Relaxed point defects in Rb2SrCl4 (C2)

Each is one defect in a periodic cell, named by the atoms that it adds and removes. Nearby atoms may have rearranged, and its site needn't be the most stable one. Unless it was free, the lattice is the bulk crystal's, which may come from another functional.

One Cl vacancy (Cl31Rb16Sr8, charge +1), relaxed in r2SCAN:
55
Lattice="-12.7942 0 0.0005 -6.1696 9.0746 7.4055 6.1696 9.0746 -7.4055" pbc="T T T"
Cl 0.227 10.56 -5.755
Cl 3.533 8.369 -5.692
Cl -4.622 9.369 -4.966
Rb 0.61 7.735 -4.29
Rb -5.845 12.229 -4.301
Rb 3.05 11.17 -3.759
Rb -3.289 6.677 -3.649
Rb -0.903 12.321 -3.241
Rb -7.19 7.776 -3.091
Cl -8.425 4.916 -2.486
Cl -1.891 9.415 -2.438
Cl -8.608 13.886 -2.392
Cl -3.715 3.835 -1.779
Cl -0.41 6.061 -1.653
Cl -3.759 12.905 -1.696
Cl -10.137 8.654 -1.604
Cl -6.78 10.582 -1.621
Cl -0.359 15.035 -1.627
Cl -11.068 2.727 -0.869
Cl -4.66 7.27 -0.82
Cl -4.674 16.312 -0.833
Sr -3.974 1.013 -0.542
Sr -10.395 5.544 -0.482
Sr -3.916 10.118 -0.487
Sr -10.382 14.945 -0.425
Rb -6.387 4.487 -0.082
Rb -0.023 0.054 0.004
Rb -6.461 13.579 -0.035
Rb -12.807 8.976 0.085
Sr -8.796 1.052 0.495
Sr -2.446 5.563 0.501
Sr -2.429 14.645 0.515
Sr -8.57 9.897 0.642
Cl -1.75 2.715 0.83
Cl -1.583 11.799 0.781
Cl -8.101 7.099 0.866
Cl -8.11 16.315 0.889
Cl -9.374 12.685 1.194
Cl -9.07 3.804 1.676
Cl -12.368 6.008 1.706
Cl -5.883 10.559 1.731
Cl -12.363 15.129 1.728
Cl -2.638 8.353 1.754
Cl -4.471 4.808 2.416
Cl -10.776 9.391 2.441
Cl -4.46 13.896 2.418
Rb -5.573 7.686 3.138
Rb -12.007 12.278 3.152
Rb -9.528 6.608 3.715
Rb -15.825 11.199 3.672
Rb -13.379 7.671 4.345
Rb -6.924 12.275 4.33
Cl -8.123 9.355 4.896
Cl -16.312 8.473 5.696
Cl -12.997 10.555 5.716

One Cl vacancy (Cl31Rb16Sr8, charge -1), relaxed in r2SCAN:
55
Lattice="-12.7942 0 0.0005 -6.1696 9.0746 7.4055 6.1696 9.0746 -7.4055" pbc="T T T"
Cl 0.196 10.588 -5.756
Cl 3.534 8.359 -5.694
Cl -4.664 9.391 -4.953
Rb 0.56 7.784 -4.274
Rb -5.862 12.266 -4.286
Rb -3.334 6.616 -3.738
Rb -9.734 11.208 -3.55
Rb -7.191 7.727 -3.106
Rb -0.787 12.288 -3.078
Cl -8.349 4.821 -2.478
Cl -2.003 9.375 -2.492
Cl -8.269 13.99 -2.53
Cl -3.757 3.819 -1.714
Cl -0.454 6.043 -1.679
Cl -10.123 8.235 -1.724
Cl -3.778 12.906 -1.714
Cl -0.54 15.19 -1.693
Cl -6.762 10.528 -1.633
Cl -11.083 2.699 -0.868
Cl -4.656 7.232 -0.855
Cl -4.663 16.335 -0.846
Sr -10.432 14.383 -0.577
Sr -3.966 1.042 -0.485
Sr -10.367 5.545 -0.511
Sr -3.965 10.098 -0.506
Rb -12.719 9.205 -0.061
Rb -6.397 4.518 0.001
Rb -6.42 13.611 0.011
Rb 0.009 18.122 -0.014
Sr -8.822 1 0.484
Sr -2.403 5.575 0.5
Sr -8.862 10.15 0.513
Sr -2.431 14.641 0.507
Cl -1.741 2.703 0.868
Cl -8.12 7.229 0.858
Cl -1.801 11.786 0.864
Cl -8.109 16.33 0.855
Cl -12.335 6.027 1.645
Cl -12.36 15.118 1.646
Cl -9.056 3.797 1.69
Cl -2.605 8.365 1.683
Cl -5.898 10.593 1.694
Cl -9 12.906 1.797
Cl -4.415 4.877 2.433
Cl -10.827 9.335 2.52
Cl -4.434 13.967 2.491
Rb -12 12.252 3.048
Rb -5.596 7.742 3.095
Rb -9.479 6.605 3.71
Rb -3.093 11.153 3.701
Rb -13.329 7.773 4.266
Rb -6.948 12.284 4.304
Cl -8.147 9.419 4.941
Cl -16.312 8.349 5.673
Cl -13.01 10.585 5.727

One Cl vacancy (Cl31Rb16Sr8, atomic moments summing to 0.2 μB), relaxed in r2SCAN:
55
Lattice="-12.7942 0 0.0005 -6.1696 9.0746 7.4055 6.1696 9.0746 -7.4055" pbc="T T T"
Cl 3.536 8.364 -5.682
Cl 0.208 10.572 -5.749
Cl -4.648 9.387 -4.943
Rb 0.579 7.751 -4.286
Rb -5.85 12.266 -4.298
Rb -3.306 6.627 -3.704
Rb -9.758 11.191 -3.606
Rb -7.169 7.75 -3.112
Rb -0.813 12.311 -3.14
Cl -8.374 4.868 -2.487
Cl -1.953 9.4 -2.479
Cl -8.371 13.944 -2.488
Cl -3.737 3.824 -1.724
Cl -0.436 6.051 -1.661
Cl -10.114 8.361 -1.67
Cl -3.758 12.904 -1.705
Cl -0.469 15.144 -1.662
Cl -6.794 10.566 -1.642
Cl -11.075 2.712 -0.865
Cl -4.647 7.251 -0.842
Cl -4.663 16.332 -0.836
Sr -3.964 1.035 -0.498
Sr -10.369 5.557 -0.503
Sr -3.942 10.106 -0.506
Sr -10.395 14.62 -0.533
Rb -0.007 0.013 -0.002
Rb -6.391 4.514 -0.031
Rb -12.752 9.118 -0.012
Rb -6.414 13.607 -0.016
Sr -8.818 1.023 0.497
Sr -2.413 5.569 0.511
Sr -2.424 14.65 0.516
Sr -8.733 10.039 0.556
Cl -1.71 11.795 0.841
Cl -8.137 16.308 0.846
Cl -1.757 2.704 0.885
Cl -8.092 7.194 0.88
Cl -9.091 12.842 1.615
Cl -9.049 3.808 1.691
Cl -12.337 6.037 1.668
Cl -2.608 8.368 1.709
Cl -5.909 10.567 1.687
Cl -12.341 15.117 1.668
Cl -4.437 4.848 2.437
Cl -10.803 9.374 2.471
Cl -4.443 13.927 2.458
Rb -5.577 7.725 3.116
Rb -11.999 12.27 3.108
Rb -9.481 6.617 3.723
Rb -15.866 11.17 3.699
Rb -13.338 7.738 4.301
Rb -6.957 12.3 4.273
Cl -8.137 9.411 4.925
Cl -16.322 8.362 5.698
Cl -13.015 10.578 5.731
